Relaxed structures from a DFT study of a free-standing 0.8 nm diameter [110] nanowire of RhAl (Pm-3m); 16 atoms per repeat

They can include metastable forms, forms that only their symmetry keeps from distorting, and reference structures, such as a clean host or a free molecule. Many lattices were held, and may come from another functional.

A wire (8 Al and 8 Rh atoms), relaxed in PBEsol:
16
Lattice="4.2107 0 0 0 18 0 0 -9 15.5885" pbc="T F F"
Al 2.105 3.379 4.944
Al 0 5.621 4.944
Rh 0 3.497 6.238
Rh 2.105 5.503 6.238
Rh 2.105 1.512 6.379
Rh 0 7.488 6.379
Al 0 1.43 7.794
Al 2.105 3.489 7.794
Al 0 5.511 7.794
Al 2.105 7.57 7.794
Rh 2.105 1.513 9.209
Rh 0 7.488 9.209
Rh 0 3.497 9.351
Rh 2.105 5.503 9.351
Al 2.105 3.379 10.645
Al 0 5.621 10.645

A wire (8 Al and 8 Rh atoms), relaxed in r2SCAN:
16
Lattice="4.2107 0 0 0 18 0 0 -9 15.5885" pbc="T F F"
Al 2.105 3.383 4.951
Al 0 5.617 4.951
Rh 0 3.494 6.237
Rh 2.105 5.506 6.237
Rh 2.105 1.5 6.364
Rh 0 7.5 6.364
Al 0 1.438 7.794
Al 2.105 3.476 7.794
Al 0 5.524 7.794
Al 2.105 7.562 7.794
Rh 2.105 1.5 9.225
Rh 0 7.5 9.225
Rh 0 3.494 9.351
Rh 2.105 5.506 9.351
Al 2.105 3.383 10.638
Al 0 5.617 10.638
